Relaxed structures: amorphous SiO2/HfO2 with an oxide layer of 50% Bi and 50% Ce

Each slab has the added oxide between SiO2 below and HfO2 above. Learned potentials melted, quenched and relaxed it. DFT then relaxed only its middle, for up to 12 steps.

A slab (Bi4Ce4Hf24O110Si24), relaxed in r2SCAN:
166
Lattice="10.5 0 0 0 10.5 0 0 0 29" pbc="T T F"
O 4.976 3.59 5.092
O 7.311 4.863 5.143
O 5.118 6.359 5.152
O 6.064 8.851 5.204
O 5.819 0.955 5.293
O 8.28 0.032 5.424
O 8.697 2.614 5.398
O 0.345 1.408 5.47
O 3.318 1.573 5.57
Si 5.746 4.946 5.608
Si 4.845 2.131 5.844
O 3.46 8.271 5.807
Si 6.719 10.214 5.829
O 9.864 5.05 5.901
Si 5.002 7.804 5.881
Si 9.296 1.217 5.974
Si 8.514 4.124 5.955
Si 1.825 1.175 6.148
O 1.703 10.051 6.153
O 1.164 7.209 6.359
Si 2.095 8.552 6.634
Si 0.31 5.913 6.933
O 5.679 4.941 7.241
O 1.847 2.175 7.436
O 5.481 2.404 7.354
O 7.958 3.794 7.452
O 5.318 7.782 7.481
O 6.62 9.999 7.466
O 9.252 0.925 7.603
O 1.253 4.799 7.665
Si 6.4 3.652 7.925
O 9.771 6.56 7.958
O 2.117 8.838 8.232
Si 1.799 3.466 8.414
Si 5.643 9.071 8.415
O 8.858 8.914 8.632
O 4.357 10.012 8.733
Si 8.927 0.023 8.924
O 7.421 6.554 8.927
Si 8.859 7.308 9.035
O 3.166 3.809 9.278
Si 2.959 9.566 9.414
O 0.806 2.752 9.502
O 6.363 4.064 9.473
O 7.683 0.553 9.842
O 10.19 0.274 9.898
Si 6.505 5.634 9.943
O 6.06 8.695 9.936
O 2.159 0.335 10.032
O 5.08 6.385 10.178
Si 0.865 1.312 10.267
O 9.456 6.947 10.529
O 3.426 8.478 10.538
Si 4.927 7.872 10.83
Si 3.493 3.674 10.892
O 3.704 2.069 11.224
O 7.352 5.609 11.305
Si 7.621 0.706 11.476
O 4.869 4.264 11.58
O 9.668 4.363 11.562
Si 8.915 5.811 11.63
O 0.557 1.864 11.779
O 2.281 4.23 11.775
O 6.097 1.077 11.919
O 8.461 2.016 11.923
Si 9.782 2.861 12.248
O 8.071 9.865 12.267
Si 4.616 1.466 12.409
O 5.252 7.93 12.39
O 3.983 0.153 13.083
O 9.018 6.571 13.058
Si 5.2 4.309 13.181
Bi 9.571 8.605 13.174
O 4.613 2.693 13.602
O 6.749 4.282 13.572
O 10.197 3.1 13.779
Ce 1.774 3.706 13.8
O 4.246 5.332 13.963
Bi 5.293 9.274 13.984
O 1.413 5.66 14.394
O 8.391 8.63 14.877
O 3.599 8.496 14.961
Bi 7.395 5.344 15.327
O 0.246 10.454 15.42
O 2.898 1.088 15.625
O 2.786 3.921 15.706
Ce 2.936 6.249 15.664
Hf 2.101 9.762 15.705
Hf 4.373 2.437 15.878
Bi 8.641 10.335 16.016
O 5.693 0.976 16.138
O 9.038 4.377 16.125
O 1.249 7.884 16.052
O 5.738 4.143 16.185
Ce 0.115 4.36 17.579
O 1.748 6.021 17.72
O 1.923 9.679 17.722
O 4.371 6.256 17.813
O 7.052 9.469 17.767
O 9.664 9.451 17.784
O 9.462 2.376 17.862
O 4.304 2.584 17.895
O 1.607 2.703 17.912
O 6.925 6.128 17.884
O 9.649 6.373 17.888
Hf 0.606 7.784 18.015
O 4.538 9.483 17.974
O 6.794 2.578 18.142
Hf 5.81 0.741 18.196
Ce 0.533 0.926 18.158
Hf 5.801 4.357 18.247
Hf 5.772 7.829 18.366
Hf 3.047 6.053 19.443
Hf 8.285 2.584 19.503
Hf 3.003 2.715 19.494
Hf 8.397 6.106 19.471
O 2.01 7.863 19.515
Hf 8.416 9.508 19.488
Hf 3.188 9.625 19.472
O 7.28 0.704 19.648
O 2.055 0.858 19.721
O 9.694 4.34 19.744
O 7.225 4.413 19.728
O 1.982 4.407 19.759
O 4.501 4.373 19.846
O 7.216 7.841 19.778
O 4.565 0.806 19.877
O 9.758 0.772 19.941
O 9.806 7.895 19.908
O 4.531 7.819 19.955
O 3.391 2.592 21.583
O 8.642 2.588 21.582
O 3.394 6.085 21.578
O 8.641 6.09 21.578
O 3.391 9.601 21.575
O 8.64 9.6 21.574
O 0.667 2.59 21.781
O 5.917 2.587 21.771
O 0.664 6.087 21.775
O 5.915 6.083 21.778
O 0.664 9.592 21.771
O 5.913 9.587 21.775
Hf 4.798 0.837 22.064
Hf 10.048 0.84 22.066
Hf 4.798 4.334 22.069
Hf 10.05 4.337 22.069
Hf 4.804 7.835 22.065
Hf 10.051 7.84 22.062
Hf 2.135 2.589 23.169
Hf 7.382 2.585 23.164
Hf 2.136 6.087 23.16
Hf 7.386 6.084 23.163
Hf 2.135 9.592 23.159
Hf 7.386 9.589 23.16
O 3.424 0.84 23.537
O 8.673 0.837 23.539
O 3.426 4.339 23.541
O 8.674 4.339 23.537
O 3.428 7.841 23.53
O 8.678 7.841 23.531
O 0.982 0.837 23.593
O 6.231 0.837 23.589
O 0.986 4.341 23.595
O 6.234 4.333 23.593
O 0.989 7.84 23.583
O 6.239 7.835 23.59

A slab (Bi4Ce4Hf24O110Si24), relaxed in r2SCAN:
166
Lattice="10.5 0 0 0 10.5 0 0 0 31" pbc="T T F"
O 4.485 0.013 5.484
O 4.401 7.62 5.546
O 4.502 2.638 6.03
O 2.312 8.982 6.124
Si 3.951 9.093 6.083
O 3.802 5.15 6.226
Si 5.057 1.201 6.481
O 6.688 1.162 6.646
Si 4.222 6.594 6.827
O 2.048 3.235 6.858
Si 3.596 3.694 6.874
O 0.42 6.954 7.261
Si 1.615 8.083 7.333
O 8.996 0.065 7.533
O 10.227 4.294 7.483
O 4.698 9.013 7.546
O 5.656 6.439 7.569
O 2.917 7.122 7.742
O 8.428 6.353 7.759
Si 7.608 0.792 7.962
O 4.47 0.941 7.998
Si 0.862 3.185 7.958
Si 9.959 5.845 8
O 0.477 1.61 8.141
O 0.916 9.347 8.134
Si 10.395 0.1 8.395
O 4.059 3.789 8.422
Si 6.963 6.134 8.462
Si 5.059 10.08 8.694
O 8.03 2.126 8.833
O 6.933 4.547 8.752
O 6.671 10.283 8.861
O 1.39 3.783 9.385
O 10.283 5.907 9.569
Si 7.265 3.254 9.681
Si 4.306 3.213 9.923
O 6.951 6.95 9.887
O 9.877 10.314 9.902
O 4.29 9.74 10.043
O 5.832 2.664 10.14
O 3.247 2.08 10.35
Si 0.862 5.001 10.351
O 2.05 5.923 10.849
O 4.253 7.143 10.757
O 8.304 3.476 10.931
O 4.264 4.495 10.921
O 0.228 1.963 11.165
O 8.677 8.337 11.307
Si 4.419 8.669 11.261
Si 3.552 5.846 11.398
Si 7.219 7.587 11.381
Si 9.579 9.714 11.383
Ce 2.084 0.916 11.684
Si 9.731 3.111 11.663
O 0.098 4.485 11.668
O 5.991 8.683 11.744
O 0.512 9.564 12.11
O 8.582 0.241 12.195
O 3.217 9.116 12.22
O 7.148 6.594 12.662
O 3.77 1.32 13.006
O 3.642 5.885 13.011
O 9.419 2.879 13.237
Si 7.848 0.137 13.639
O 6.46 0.997 13.573
O 1.064 1.2 13.814
Bi 7.025 4.381 13.855
O 1.366 6.828 13.886
Si 4.884 0.809 14.051
O 7.587 9.134 14.13
Bi 9.681 7.092 14.235
Si 10.209 1.911 14.282
Ce 2.057 9.181 14.278
Si 2.736 6.063 14.373
O 4.566 9.757 14.354
Ce 5.846 7.87 14.634
O 8.957 0.871 14.672
O 8.751 5.068 14.886
O 5.718 5.606 15.005
O 0.123 8.968 14.993
O 2.544 4.71 15.19
O 3.477 7.319 15.161
O 4.758 1.714 15.425
O 10.365 2.656 15.729
O 6.899 3.277 15.687
O 10.161 6.727 16.284
Si 6.038 2.103 16.392
O 7.13 7.268 16.388
O 2.142 9.238 16.451
O 6.979 0.81 16.596
Bi 2.396 3.161 16.691
Hf 9.683 4.636 16.699
O 5.223 8.815 16.661
O 8.791 9.541 16.653
Hf 9.026 1.107 16.913
Hf 0.165 8.594 17.131
Bi 6.107 5.511 17.207
Hf 3.491 7.972 17.346
O 0.99 4.52 17.603
O 4.095 6.085 17.598
O 0.276 0.331 17.715
O 8.78 3.009 17.674
O 5.479 2.709 17.78
Ce 7.063 9.107 17.791
O 1.712 7.297 18.167
O 8.747 5.349 18.321
O 3.189 3.636 18.613
O 9.377 8.316 18.681
O 8.49 0.691 18.883
O 3.051 0.763 18.88
O 5.831 0.337 19.247
Hf 2.158 5.463 19.199
O 4.145 8.531 19.228
O 6.762 7.182 19.292
Hf 4.483 2.005 19.424
Hf 8.366 3.573 19.64
Hf 0.026 0.651 19.711
Hf 8.932 6.77 19.823
O 9.984 2.653 20.277
O 0.382 6.224 20.3
Hf 3.007 9.851 20.282
O 3.848 5.949 20.49
O 1.037 9.462 20.455
Hf 7.251 0.396 20.64
O 6.909 2.515 20.597
Hf 5.329 7.492 20.735
O 1.771 4.205 20.82
O 8.304 5.084 20.856
O 9.224 0.065 21.095
O 4.469 3.218 21.12
O 1.512 1.268 21.2
O 4.124 0.652 21.344
O 6.777 9.021 21.317
O 9.37 7.902 21.586
O 3.763 8.468 21.797
Hf 0.613 2.942 22.031
Hf 3.292 4.688 22.087
Hf 0.207 6.441 22.416
O 6.3 6.792 22.409
Hf 5.92 2.931 22.516
Hf 0.06 9.853 22.481
O 6.745 0.861 22.603
O 2.2 6.231 22.748
Hf 3.103 1.14 22.983
O 10.293 4.565 23.029
O 10.252 1.397 23.125
Hf 7.966 8.183 23.064
O 2.351 3.068 23.155
O 7.773 3.272 23.321
O 4.985 4.692 23.257
O 1.818 10.195 23.286
O 0.731 8.106 23.534
Hf 2.823 8.264 23.538
O 8.908 9.863 23.682
O 4.82 1.883 23.807
O 9.029 6.605 23.77
Hf 8.541 1.521 24.241
O 3.94 9.997 24.238
Hf 5.859 10.448 24.22
Hf 5.627 6.405 24.28
O 6.425 8.476 24.39
Hf 8.665 4.648 24.455
O 3.873 7.137 24.782
O 7.011 5.407 25.254
O 7.099 0.829 25.411
O 9.264 2.992 25.36

A slab (Bi4Ce4Hf24O110Si24), relaxed in r2SCAN:
166
Lattice="10.5 0 0 0 10.5 0 0 0 30" pbc="T T F"
O 0.985 2.749 5.428
O 1.237 5.369 5.554
O 4.037 5.784 5.626
O 2.121 0.061 5.802
O 10.129 0.573 5.803
O 2.299 7.861 5.78
O 9.185 4.072 6.01
Si 1.067 1.28 6.137
Si 0.334 4.105 6.125
O 6.572 4.59 6.113
Si 2.515 6.272 6.103
O 8.583 8.67 6.107
O 7.373 2.01 6.19
O 6.233 7.219 6.173
Si 5.492 5.781 6.439
Si 7.741 3.559 6.641
O 6.373 9.893 6.647
Si 1.964 9.177 6.677
Si 9.562 9.841 6.715
Si 7.108 8.425 6.806
Si 7.122 0.737 7.205
O 0.416 9.106 7.227
O 8.574 0.166 7.732
O 1.441 1.63 7.706
O 0.587 4.054 7.726
O 2.531 6.176 7.72
O 5.068 5.57 8
O 2.905 9.26 8.003
O 7.752 3.458 8.297
O 3.155 3.699 8.27
Si 1.657 3.068 8.442
O 7.347 8.009 8.366
O 6.284 1.317 8.461
Si 3.575 5.255 8.554
Si 7.01 2.519 9.419
Si 2.819 9.079 9.606
Si 7.652 7.985 9.932
O 1.442 2.936 10.048
O 3.02 0.111 10.147
O 3.349 5.574 10.075
O 9.241 7.947 10.059
O 1.392 8.482 10.124
O 4.103 8.256 10.154
O 6.341 3.766 10.289
O 7.854 1.552 10.477
O 6.808 6.689 10.574
O 7.045 9.324 10.703
O 5.519 0.956 11.025
Si 0.055 8.162 11.026
Si 6.62 5.111 11.211
Si 7.027 0.383 11.285
Si 3.983 0.585 11.357
Si 1.891 2.829 11.62
Si 3.43 5.442 11.649
O 0.169 6.699 11.757
O 3.24 1.924 11.86
O 5.096 5.341 11.923
O 2.487 4.262 12.146
Ce 4.968 7.962 12.106
O 10.231 9.345 12.055
O 7.849 4.947 12.205
O 2.964 6.812 12.355
O 4.096 9.887 12.435
O 0.697 2.362 12.564
O 7.369 0.29 12.877
Bi 1.26 0.061 13.02
Ce 9.887 5.432 13.216
O 6.45 8.399 13.509
O 1.971 8.47 14.026
Si 6.943 9.795 14.142
O 1.504 5.75 14.308
Si 2.606 6.977 14.287
O 4.207 6.515 14.377
O 2.955 0.32 14.802
O 9.316 4.09 14.764
O 9.097 6.78 14.843
O 0.409 0.1 14.947
Bi 4.705 4.49 14.884
O 5.779 0.056 14.982
O 8.236 9.442 15.087
Bi 9.368 1.981 15.464
Si 4.321 0.394 15.67
O 6.417 5.181 15.786
Si 8.886 8.098 15.805
Hf 1.778 9.383 15.899
O 2.549 7.341 16.062
O 4.365 1.881 16.309
O 10.35 8.394 16.506
O 7.679 2.798 16.631
O 3.534 4.561 16.605
Ce 8.25 5.045 16.557
Bi 1.565 5.388 16.667
O 3.86 9.628 16.655
O 0.048 2.94 16.835
O 7.764 7.51 16.855
O 1.81 9.223 18.05
Hf 3.813 8.217 18.177
Ce 3.815 2.726 18.307
O 9.638 6.192 18.257
O 5.664 9.209 18.366
O 9.095 1.19 18.504
O 5.599 1.31 18.529
O 1.924 1.434 18.512
O 1.819 4.01 18.463
O 2.094 6.692 18.521
O 5.307 6.748 18.475
Hf 7.317 2.373 18.593
Hf 0.285 7.984 18.701
O 8.955 8.856 18.745
O 6.057 3.962 18.814
Hf 7.116 7.964 18.781
Hf 0.227 2.661 18.869
O 8.771 3.8 18.943
O 3.681 9.331 19.862
Hf 5.472 0.006 20.035
Hf 2.034 0.087 19.997
Hf 5.354 5.445 20.011
O 3.776 4.154 20.058
Hf 2.092 5.322 20.079
Hf 9.282 5.362 20.078
Hf 9.021 10.417 20.087
O 0.38 9.379 20.204
O 7.338 6.4 20.279
O 0.345 4.13 20.39
O 7.184 9.335 20.366
O 3.775 1.31 20.494
O 0.256 1.379 20.525
O 7.328 1.414 20.491
O 0.31 6.728 20.491
O 3.736 6.621 20.579
O 2.031 0.233 22.169
O 5.54 0.236 22.167
O 9.041 0.235 22.162
O 2.029 5.484 22.171
O 5.538 5.489 22.167
O 9.035 5.489 22.173
O 2.033 2.757 22.369
O 5.536 2.76 22.359
O 9.034 2.763 22.36
O 2.043 8.01 22.366
O 5.543 8.013 22.357
O 9.046 8.011 22.365
Hf 7.287 1.645 22.648
Hf 0.282 1.642 22.652
Hf 3.786 1.645 22.654
Hf 0.292 6.893 22.659
Hf 3.792 6.896 22.652
Hf 7.292 6.896 22.653
Hf 5.537 4.23 23.748
Hf 5.545 9.478 23.749
Hf 9.045 9.481 23.75
Hf 2.034 4.228 23.754
Hf 9.035 4.229 23.754
Hf 2.044 9.478 23.754
O 0.287 0.267 24.123
O 3.789 0.269 24.122
O 7.296 0.269 24.118
O 0.286 5.518 24.131
O 3.785 5.52 24.12
O 7.283 5.521 24.126
O 0.28 3.076 24.181
O 3.788 3.08 24.179
O 7.284 3.079 24.177
O 0.297 8.325 24.186
O 3.799 8.328 24.181
O 7.292 8.329 24.179

A slab (Bi4Ce4Hf24O110Si24), relaxed in r2SCAN:
166
Lattice="10.5 0 0 0 10.5 0 0 0 30" pbc="T T F"
O 5.09 1.649 5.516
O 2.459 2.173 5.532
O 3.092 10.142 5.499
O 7.808 2.2 5.781
O 2.63 7.328 5.806
Si 3.602 1.123 6.002
O 6.095 4.151 6.043
O 10.441 2.784 6.096
Si 6.279 2.517 6.233
O 2.141 4.635 6.19
O 9.418 0.23 6.26
O 0.182 6.115 6.252
Si 3.26 8.761 6.349
Si 1.507 3.139 6.429
Si 9.194 1.832 6.558
Si 1.749 6.162 6.582
O 4.846 8.746 6.573
O 8.343 5.433 6.689
O 9.32 8.074 6.816
Si 6.777 5.261 7.033
O 6.265 6.781 6.989
O 7.219 9.412 7.111
Si 9.443 6.507 7.188
Si 8.832 9.543 7.212
Si 6.088 8.315 7.479
O 3.617 1.126 7.633
O 6.202 2.205 7.832
O 2.619 8.9 7.827
O 1.699 2.822 8.024
O 8.988 1.961 8.183
O 1.749 6.509 8.189
O 6.53 4.688 8.533
Si 3.077 2.262 8.66
O 9.324 9.931 8.711
O 4.138 3.494 8.76
O 9.465 6.393 8.819
Si 5.746 3.326 8.91
Si 2.61 7.685 8.901
O 5.972 8.357 9.111
O 3.969 6.852 9.215
Si 9.033 0.891 9.421
O 2.96 1.35 10.026
Si 4.833 7.954 10.119
O 1.814 7.979 10.217
O 7.724 0.725 10.413
Si 9.653 6.201 10.435
O 4.065 9.377 10.411
O 10.158 1.458 10.456
O 6.092 3.211 10.473
O 0.48 5.333 10.814
Si 3.794 0.356 11.053
O 8.334 5.528 11.101
O 9.889 7.698 11.13
O 5.21 1.11 11.392
Si 0.831 8.376 11.402
O 5.233 7.275 11.501
O 0.901 9.958 11.458
Si 5.237 2.728 11.786
Si 0.029 0.738 11.875
Si 7.59 0.204 11.975
O 3.687 3.036 12.078
O 6.72 9.345 12.117
Bi 2.013 5.562 12.221
Bi 8.238 3.885 12.392
O 9.169 10.491 12.424
O 3.13 0.172 12.525
O 1.595 7.768 12.71
Si 5.819 8.145 12.752
O 0.773 1.716 12.913
O 6.081 3.573 12.922
O 7.126 1.188 13.168
O 6.942 7.201 13.425
Hf 2.764 1.89 13.608
O 0.653 5.118 13.673
O 4.604 8.485 13.749
O 8.143 4.963 14.152
Hf 2.527 8.871 14.397
Si 7.044 6.041 14.547
O 4.783 1.698 14.576
O 2.999 3.743 14.579
O 5.534 5.585 14.917
Bi 8.993 8.725 14.871
O 0.572 9.243 14.919
O 2.239 0.635 15.035
Hf 6.653 0.961 15.111
O 2.651 7.001 15.101
Hf 5.016 3.641 15.168
O 8.656 0.294 15.304
Bi 1.498 5.163 15.593
O 6.414 9.526 15.638
Ce 0.266 0.896 15.912
O 6.966 2.817 15.902
O 10.232 2.905 15.874
O 7.455 6.862 15.879
O 3.575 9.26 16.145
Ce 5.174 7.901 16.239
O 9.601 5.308 16.759
O 4.296 3.812 16.937
O 9.149 8.609 16.996
Hf 8.762 3.44 17.145
Hf 8.477 6.621 17.713
O 9.078 1.314 17.777
O 6.39 0.725 17.921
O 1.332 0.896 17.875
O 7.354 4.898 18.065
O 1.418 8.338 18.102
O 6.957 8.18 18.192
Hf 8.038 10.012 18.168
O 2.076 4.312 18.256
O 4.386 7.918 18.3
Ce 2.863 9.766 18.276
Si 3.602 3.76 18.396
O 3.998 2.288 19.017
O 9.737 3.541 18.951
O 4.414 4.872 19.27
O 9.726 6.544 19.287
O 9.524 9.747 19.5
Ce 0.127 1.347 19.597
Hf 5.577 1.207 19.678
Hf 0.696 4.775 19.684
Hf 6.249 4.737 19.758
Hf 0.396 8.18 19.775
Hf 5.696 8.36 19.775
O 4.421 10.028 19.843
O 6.777 2.862 20.22
O 1.581 9.941 20.225
O 6.957 10 20.156
O 1.438 2.988 20.331
O 1.601 6.52 20.296
O 6.745 6.583 20.29
O 0.427 1.238 21.894
O 5.676 1.233 21.906
O 0.422 4.734 21.894
O 5.672 4.728 21.908
O 0.424 8.236 21.896
O 5.673 8.224 21.907
O 2.956 1.233 22.09
O 8.204 1.231 22.099
O 2.952 4.737 22.092
O 8.199 4.728 22.108
O 2.953 8.236 22.092
O 8.202 8.23 22.102
Hf 1.838 2.984 22.373
Hf 7.087 2.978 22.394
Hf 1.837 6.485 22.376
Hf 7.087 6.479 22.394
Hf 1.838 9.985 22.376
Hf 7.09 9.98 22.39
Hf 4.422 1.231 23.486
Hf 9.679 1.232 23.485
Hf 4.42 4.732 23.488
Hf 9.679 4.729 23.486
Hf 4.421 8.232 23.488
Hf 9.677 8.231 23.486
O 0.474 2.985 23.852
O 3.275 2.984 23.903
O 5.717 2.979 23.866
O 8.532 2.978 23.919
O 0.473 6.483 23.852
O 3.275 6.486 23.907
O 5.718 6.477 23.867
O 8.533 6.483 23.916
O 0.473 9.987 23.851
O 3.274 9.983 23.91
O 5.717 9.981 23.857
O 8.531 9.983 23.916

A slab (Bi4Ce4Hf24O110Si24), relaxed in r2SCAN:
166
Lattice="10.5 0 0 0 10.5 0 0 0 30" pbc="T T F"
O 4.387 8.602 5.446
O 2.157 7.042 5.585
O 7.006 9.18 5.611
O 1.742 9.541 5.664
O 4.971 0.527 5.856
O 9.665 8.575 5.873
Si 2.89 8.423 6.021
Si 5.517 9.542 6.162
O 5.868 2.868 6.3
O 2.182 4.626 6.325
O 10.315 5.756 6.265
O 10.125 0.453 6.393
O 7.888 6.806 6.369
Si 8.16 8.385 6.444
O 8.047 4.34 6.47
Si 0.329 9.527 6.483
O 3.144 2.26 6.608
Si 1.388 6 6.563
Si 4.702 1.822 6.767
O 0.4 2.81 6.784
Si 8.85 5.644 6.934
Si 1.938 3.24 7.088
Si 7.188 3.207 7.192
O 8.286 2.009 7.347
Si 9.874 1.693 7.365
O 3.113 8.473 7.638
O 5.635 9.435 7.776
O 8.072 8.752 8.039
O 0.643 9.047 8.021
O 1.496 6.551 8.094
O 4.987 1.571 8.359
O 8.966 5.626 8.557
Si 1.843 8.073 8.562
O 1.97 3.516 8.673
O 6.578 3.609 8.662
O 10.328 1.296 8.85
Si 6.776 9.222 8.902
Si 5.454 2.686 9.457
O 6.852 0.002 9.863
O 4.158 3.543 9.933
O 6.303 8.074 9.945
O 2.524 8.211 9.991
Si 2.625 3.049 10.054
Si 9.398 6.074 10.118
Si 0.57 1.054 10.236
O 2.171 1.466 10.182
O 10.392 7.407 10.492
O 10.159 4.75 10.671
O 0.294 10.043 10.655
O 5.73 1.91 10.867
O 8.066 6.245 10.992
O 4.272 10.021 11.04
Si 5.758 0.283 11.064
O 10.387 2.117 11.248
O 1.952 3.787 11.346
Si 3.277 8.711 11.344
Si 0.339 8.671 11.518
Si 0.334 3.634 11.584
Ce 6.401 7.217 11.88
O 4.174 7.601 12.089
O 1.863 8.779 12.225
O 6.445 10.388 12.465
O 9.83 8.778 12.757
O 10.497 3.743 13.158
O 5.296 5.309 13.191
O 7.877 4.34 13.41
O 9.879 6.154 13.677
O 7.258 7.614 13.736
Bi 3.193 5.71 13.867
Si 6.356 4.333 13.951
Si 9.413 4.66 13.962
O 5.663 2.876 14.088
Bi 6.837 0.937 14.254
Hf 9.126 7.876 14.377
O 2.696 3.822 14.801
O 5.168 10.428 14.971
O 8.5 9.66 15.319
O 9.553 4.19 15.502
O 6.406 4.873 15.515
O 3.664 6.019 15.878
O 0.181 8.03 15.908
O 8.532 6.569 16.032
Bi 0.938 3.372 16.132
Bi 1.339 9.771 16.111
Ce 4.454 3.293 16.27
O 3 8.539 16.447
Si 7.15 5.911 16.511
Ce 5.067 9.191 16.586
O 6.098 2.169 16.672
O 2.948 1.819 16.774
O 6.193 7.194 16.846
Si 8.535 10.115 16.865
O 9.409 0.978 17.029
O 1.3 5.182 17.27
O 6.952 10.292 17.274
Hf 2.918 6.461 17.724
Ce 9.906 6.816 17.867
O 7.362 5.213 17.968
O 9.232 9.123 17.962
O 1.437 10.351 18.182
O 4.614 5.323 18.26
O 1.315 7.621 18.479
O 4.701 0.158 18.64
Hf 6.339 1.578 18.591
O 4.471 2.733 18.605
O 8.085 2.773 18.568
O 4.399 7.917 18.57
O 0.949 2.569 18.658
Hf 2.786 1.429 18.815
Hf 9.631 1.459 19.025
Hf 6.112 6.751 18.953
O 8.009 7.349 19.042
O 9.828 5.158 19.53
O 7.722 0.459 19.581
O 2.611 5.26 19.703
Hf 7.991 4.189 19.949
Hf 1.012 4.116 20.044
Hf 4.441 4.176 20.017
Hf 1.139 9.14 19.965
Hf 8.331 9.098 20.038
Hf 4.317 9.26 20.129
O 10.076 10.464 20.228
O 2.724 0.052 20.314
O 6.257 2.774 20.421
O 6.225 5.327 20.359
O 6.227 8.345 20.45
O 2.783 2.806 20.504
O 9.984 7.973 20.531
O 9.713 2.855 20.573
O 2.809 8.031 20.601
O 1.054 3.979 22.173
O 4.554 3.98 22.175
O 8.056 3.976 22.174
O 1.062 9.23 22.169
O 4.561 9.225 22.17
O 8.056 9.228 22.172
O 1.055 1.454 22.367
O 4.557 1.451 22.36
O 8.053 1.451 22.365
O 1.052 6.702 22.368
O 4.555 6.7 22.371
O 8.059 6.698 22.362
Hf 2.806 2.569 22.653
Hf 6.304 2.571 22.655
Hf 9.803 2.568 22.656
Hf 2.804 7.816 22.653
Hf 6.308 7.816 22.654
Hf 9.805 7.818 22.653
Hf 1.05 5.231 23.759
Hf 4.552 5.23 23.76
Hf 8.056 5.232 23.757
Hf 1.057 10.481 23.754
Hf 4.558 10.481 23.752
Hf 8.054 10.483 23.756
O 2.803 3.935 24.129
O 6.302 3.938 24.13
O 9.803 3.938 24.129
O 2.81 9.185 24.124
O 6.309 9.188 24.127
O 9.809 9.191 24.121
O 2.809 1.127 24.177
O 6.303 1.132 24.183
O 9.803 1.131 24.183
O 2.799 6.377 24.183
O 6.308 6.38 24.181
O 9.801 6.383 24.188
